Relaxed structures: P-3m1 Ag2F(10-10) on Fd-3m ZnGa2O4(100)

2 cells of Ag2F(10-10) on 1 of ZnGa2O4(100), with [1-210] along [011]; the film is strained by +3.0% and −0.9% in the plane and −1.2% along its normal. The learned potential PET-MAD placed the film on the substrate, for up to three pairs of terminations. DFT then relaxed up to 6 Å on each side of the interface, with the rest of the substrate held and the rest of the film rigid, and the same atoms of each slab alone.

The strained slab of P-3m1 Ag2F(10-10) alone (20 Ag and 10 F atoms), relaxed in r2SCAN+rVV10:
30
Lattice="5.8848 0 0 0 5.8848 0 0 0 25.6" pbc="T T F"
F 2.668 5.565 7.154
F 5.61 5.569 7.156
Ag 1.196 3.772 7.353
Ag 4.141 3.77 7.353
Ag 1.198 1.161 8.257
Ag 4.138 1.16 8.26
Ag 2.668 3.115 9.615
Ag 5.611 3.112 9.615
F 1.196 5.039 10.015
F 4.138 5.039 10.014
Ag 2.668 0.704 11.028
Ag 5.611 0.702 11.029
Ag 1.197 2.873 12.03
Ag 4.139 2.873 12.029
F 2.669 4.643 12.774
F 5.611 4.643 12.774
Ag 1.196 0.538 13.621
Ag 4.138 0.538 13.621
Ag 2.67 2.783 14.522
Ag 5.613 2.783 14.522
F 1.204 4.348 15.571
F 4.147 4.348 15.571
Ag 2.663 0.378 16.018
Ag 5.605 0.378 16.018
Ag 1.188 2.361 17.33
Ag 4.131 2.361 17.33
Ag 1.191 5.623 18.285
Ag 4.133 5.623 18.285
F 2.666 3.824 18.446
F 5.608 3.824 18.446

The interface (20 Ag, 10 F, 18 Ga, 36 O and 9 Zn atoms), relaxed in r2SCAN+rVV10:
93
Lattice="5.8848 0 0 0 5.8848 0 0 0 44.8" pbc="T T F"
O 1.43 2.676 6.536
O 4.224 3.878 6.555
Ga 5.842 3.439 6.899
Zn 2.922 2.997 7.592
O 0.058 4.543 8.645
O 5.827 1.24 8.694
O 2.95 1.308 8.818
Ga 4.431 5.833 8.842
Ga 1.42 0.058 8.896
O 2.896 4.616 8.9
Zn 0.006 2.873 9.823
O 1.605 0.027 10.83
O 4.273 5.873 10.801
Ga 2.963 1.48 10.854
O 4.279 2.945 10.948
Ga 2.927 4.418 10.873
O 1.61 2.937 10.952
Zn 5.872 0.001 11.938
O 2.942 1.605 12.849
O 2.942 4.279 12.849
Ga 1.471 2.942 12.944
Ga 4.414 2.942 12.944
O 0 1.605 13.039
O 0 4.279 13.039
Zn 2.942 0 13.985
O 1.337 2.942 14.93
O 4.548 2.942 14.93
Ga 0 1.471 15.025
Ga 0 4.414 15.025
O 1.337 0 15.12
O 4.548 0 15.12
Zn 2.942 2.942 16.065
O 0 1.337 17.011
O 0 4.548 17.011
Ga 1.471 0 17.106
Ga 4.414 0 17.106
O 2.942 1.337 17.201
O 2.942 4.548 17.201
Zn 0 2.942 18.146
O 1.605 0 19.091
O 4.279 0 19.091
Ga 2.942 1.471 19.186
Ga 2.942 4.414 19.186
O 1.605 2.942 19.281
O 4.279 2.942 19.281
Zn 5.883 0.001 20.201
O 2.943 1.61 21.189
O 2.943 4.285 21.189
O 0.013 1.615 21.31
Ga 4.412 2.946 21.255
Ga 1.478 2.951 21.259
O 0.007 4.274 21.308
Zn 2.963 0.011 22.397
Ga 0.002 1.407 23.244
O 1.259 2.948 23.257
O 4.603 2.95 23.262
Ga 5.864 4.479 23.255
O 4.632 0.011 23.377
O 1.328 5.859 23.541
Zn 2.962 2.987 24.306
O 2.731 1.512 25.468
Ga 1.968 5.797 25.619
O 2.779 4.219 25.724
F 0.14 5.618 25.933
Ag 4.524 1.571 26.817
Ag 1.173 2.666 26.805
F 2.311 0.156 27.604
Ag 4.004 4.13 27.732
Ag 0.792 4.628 28.539
Ag 2.588 2.196 29.247
Ag 5.501 2.284 29.262
F 4.105 0.339 29.819
F 1.047 0.502 30.088
Ag 2.572 4.575 30.782
Ag 5.419 4.594 30.974
Ag 3.999 2.331 31.765
Ag 1.071 2.39 31.772
F 2.526 0.58 32.577
F 5.468 0.58 32.577
Ag 1.053 4.684 33.425
Ag 3.996 4.684 33.425
Ag 2.527 2.44 34.326
Ag 5.47 2.44 34.326
F 1.061 0.875 35.374
F 4.004 0.875 35.374
Ag 2.52 4.845 35.822
Ag 5.462 4.845 35.822
Ag 1.045 2.862 37.134
Ag 3.988 2.862 37.134
Ag 1.048 5.484 38.089
Ag 3.99 5.484 38.089
F 2.522 1.399 38.25
F 5.465 1.399 38.25
